Relaxed structures: Fm-3m YH2(111) on P63mc AlN(0001)A

3 cells of YH2(111) on 4 of AlN(0001)A, with [11-2] along [11-20]; the film is strained by −2.4% and −2.4% in the plane and +1.0% along its normal. The learned potential PET-MAD placed the film on the substrate, for up to three pairs of terminations. DFT then relaxed up to 6 Å on each side of the interface, with the rest of the substrate held and the rest of the film rigid, and the same atoms of each slab alone.

The interface (36 Al, 24 H, 36 N and 12 Y atoms), relaxed in r2SCAN+rVV10:
108
Lattice="6.2031 0 0 -3.1016 5.3721 0 0 0 48" pbc="T T F"
Al 4.652 2.683 7.042
N 4.652 1.018 7.883
N -0.111 3.517 7.886
N 3.21 3.516 7.886
N 1.548 0.893 8.127
Al 1.549 4.474 8.285
Al 0.085 1.739 8.643
Al 3.015 1.738 8.643
Al -1.552 4.575 8.643
N 1.549 4.475 10.3
N -0.009 1.795 10.507
N 3.11 1.794 10.507
N -1.552 4.465 10.507
Al 4.651 0.88 11.043
Al 0.01 3.589 11.043
Al 3.088 3.586 11.041
Al 1.55 0.893 11.06
N 1.551 0.895 12.937
N 4.652 0.895 12.937
N 0 3.581 12.937
N 3.102 3.581 12.937
Al 0 1.791 13.525
Al 3.102 1.791 13.525
Al -1.551 4.477 13.525
Al 1.551 4.477 13.525
N 0 1.791 15.423
N 3.102 1.791 15.423
N -1.551 4.477 15.423
N 1.551 4.477 15.423
Al 1.551 0.895 16.011
Al 4.652 0.895 16.011
Al 0 3.581 16.011
Al 3.102 3.581 16.011
N 1.551 0.895 17.909
N 4.652 0.895 17.909
N 0 3.581 17.909
N 3.102 3.581 17.909
Al 0 1.791 18.497
Al 3.102 1.791 18.497
Al -1.551 4.477 18.497
Al 1.551 4.477 18.497
N 0 1.791 20.395
N 3.102 1.791 20.395
N -1.551 4.477 20.395
N 1.551 4.477 20.395
Al 1.551 0.895 20.983
Al 4.652 0.895 20.983
Al 0 3.581 20.983
Al 3.102 3.581 20.983
N 1.551 0.895 22.881
N 4.652 0.895 22.881
N 0 3.581 22.881
N 3.102 3.581 22.881
Al -0.003 1.79 23.469
Al 3.103 1.794 23.469
Al -1.548 4.474 23.47
Al 1.551 4.476 23.461
N 1.552 4.476 25.342
N -0.006 1.78 25.372
N 3.097 1.803 25.371
N -1.536 4.475 25.374
Al 1.553 0.895 25.916
Al 4.636 0.872 25.964
Al 0.031 3.577 25.967
Al 3.091 3.607 25.968
N 4.609 0.91 27.839
N 0.011 3.532 27.846
N 3.141 3.611 27.847
N 1.554 0.895 27.853
Al -0.037 1.756 28.298
Al 3.096 1.837 28.308
Al -1.502 4.46 28.303
Y 1.551 4.482 29.313
H -0.316 1.175 29.974
H 2.701 2.393 29.982
H -0.845 4.505 29.98
Y 1.556 0.889 31.061
Y 4.64 2.686 31.126
H 3.625 0.882 31.73
H 0.502 2.667 31.74
H 3.596 4.476 31.723
H 1.541 0.885 33.225
H 4.645 2.674 33.253
H 1.543 4.467 33.371
Y 3.614 0.853 34.008
Y 0.535 2.7 34.007
Y 3.58 4.475 34.007
H 5.676 0.896 34.791
H 2.587 2.671 34.794
H -0.535 4.458 34.794
H 3.61 0.885 36.243
H 0.508 2.675 36.243
H 3.61 4.466 36.243
Y 5.678 0.885 37.019
Y 2.576 2.676 37.019
Y -0.526 4.466 37.019
H 1.542 0.886 37.825
H 4.643 2.676 37.825
H 1.542 4.467 37.825
H 5.678 0.884 39.296
H 2.577 2.674 39.296
H -0.525 4.465 39.296
Y 1.546 0.884 40.016
Y 4.648 2.675 40.016
Y 1.546 4.466 40.016
H 3.611 0.888 40.977
H 0.509 2.678 40.977
H 3.611 4.469 40.977

The strained slab of Fm-3m YH2(111) alone (24 H and 12 Y atoms), relaxed in r2SCAN+rVV10:
36
Lattice="6.2031 0 0 -3.1016 5.3721 0 0 0 24" pbc="T T F"
H 5.686 0.889 6.567
H 2.585 2.68 6.567
H -0.517 4.471 6.567
Y 1.551 0.889 7.546
Y 4.653 2.68 7.546
Y 1.551 4.471 7.546
H 3.618 0.889 8.221
H 0.517 2.679 8.221
H 3.618 4.47 8.221
H 1.548 0.883 9.704
H 4.65 2.674 9.704
H 1.548 4.465 9.704
Y 3.616 0.883 10.494
Y 0.514 2.674 10.493
Y 3.616 4.465 10.494
H 5.684 0.885 11.289
H 2.583 2.676 11.289
H -0.519 4.466 11.289
H 3.617 0.884 12.731
H 0.516 2.675 12.731
H 3.617 4.466 12.731
Y 5.685 0.884 13.507
Y 2.583 2.675 13.507
Y -0.518 4.466 13.507
H 1.549 0.885 14.313
H 4.651 2.676 14.313
H 1.549 4.466 14.313
H 5.686 0.883 15.785
H 2.584 2.674 15.785
H -0.517 4.464 15.785
Y 1.553 0.884 16.505
Y 4.655 2.674 16.505
Y 1.553 4.465 16.505
H 3.618 0.887 17.466
H 0.516 2.678 17.466
H 3.618 4.469 17.466

The interface (36 Al, 24 H, 36 N and 12 Y atoms), relaxed in r2SCAN+rVV10:
108
Lattice="6.2031 0 0 -3.1016 5.3721 0 0 0 48" pbc="T T F"
N 1.55 0.866 7.249
N -0.026 3.592 7.249
N 3.122 3.594 7.246
Al -1.552 4.475 7.696
Al 0.213 1.912 7.782
Al 2.885 1.915 7.781
Al 1.548 4.227 7.781
N -0.023 1.776 9.637
N 3.123 1.777 9.635
N 1.55 4.501 9.635
N -1.551 4.476 9.665
Al 1.55 0.866 10.211
Al 4.651 0.894 10.236
Al -0.026 3.595 10.211
Al 3.126 3.595 10.211
N 1.551 0.895 12.108
N 4.652 0.895 12.108
N 0 3.581 12.108
N 3.102 3.581 12.108
Al 0 1.791 12.696
Al 3.102 1.791 12.696
Al -1.551 4.477 12.696
Al 1.551 4.477 12.696
N 0 1.791 14.593
N 3.102 1.791 14.593
N -1.551 4.477 14.593
N 1.551 4.477 14.593
Al 1.551 0.895 15.182
Al 4.652 0.895 15.182
Al 0 3.581 15.182
Al 3.102 3.581 15.182
N 1.551 0.895 17.079
N 4.652 0.895 17.079
N 0 3.581 17.079
N 3.102 3.581 17.079
Al 0 1.791 17.668
Al 3.102 1.791 17.668
Al -1.551 4.477 17.668
Al 1.551 4.477 17.668
N 0 1.791 19.565
N 3.102 1.791 19.565
N -1.551 4.477 19.565
N 1.551 4.477 19.565
Al 1.551 0.895 20.154
Al 4.652 0.895 20.154
Al 0 3.581 20.154
Al 3.102 3.581 20.154
N 1.551 0.895 22.051
N 4.652 0.895 22.051
N 0 3.581 22.051
N 3.102 3.581 22.051
Al 0 1.791 22.64
Al 3.102 1.791 22.64
Al -1.551 4.477 22.64
Al 1.551 4.477 22.64
N 0 1.791 24.535
N 3.095 1.789 24.548
N -1.548 4.472 24.548
N 1.552 4.482 24.548
Al 1.539 0.893 25.123
Al 4.656 0.906 25.123
Al 0.007 3.572 25.123
Al 3.101 3.581 25.107
N 1.532 0.88 27.026
N 4.648 0.917 27.026
N 0.02 3.573 27.027
N 3.1 3.58 27.024
Al 3.077 1.783 27.55
Al -1.535 4.458 27.55
Al 1.557 4.5 27.55
Al -0.001 1.79 27.731
H 2.873 1.792 29.224
H -1.446 4.274 29.225
H 1.67 4.671 29.226
N -0.001 1.791 29.555
Y 0.948 0.157 30.833
Y 4.312 1.786 30.833
Y 0.937 3.428 30.833
H 3.1 0.001 31.385
H 3.1 3.581 31.381
H -0.004 1.788 31.857
H 1.031 0.003 33.04
H 4.136 1.79 33.04
H 1.029 3.578 33.037
Y 3.097 3.582 33.756
Y -0.001 5.37 33.762
Y -0.002 1.79 33.879
H 2.085 1.791 34.606
H -1.046 3.598 34.606
H 2.056 5.354 34.608
H 3.101 0.002 36.055
H -0.001 1.792 36.055
H 3.101 3.583 36.055
Y 5.168 0.002 36.831
Y 2.067 1.793 36.831
Y -1.035 3.583 36.831
H 1.032 0.003 37.637
H 4.134 1.793 37.637
H 1.032 3.584 37.637
H 5.169 0.001 39.109
H 2.068 1.791 39.109
H -1.034 3.582 39.109
Y 1.037 0.001 39.829
Y 4.138 1.792 39.829
Y 1.037 3.583 39.829
H 3.101 0.005 40.79
H 0 1.796 40.79
H 3.101 3.586 40.79
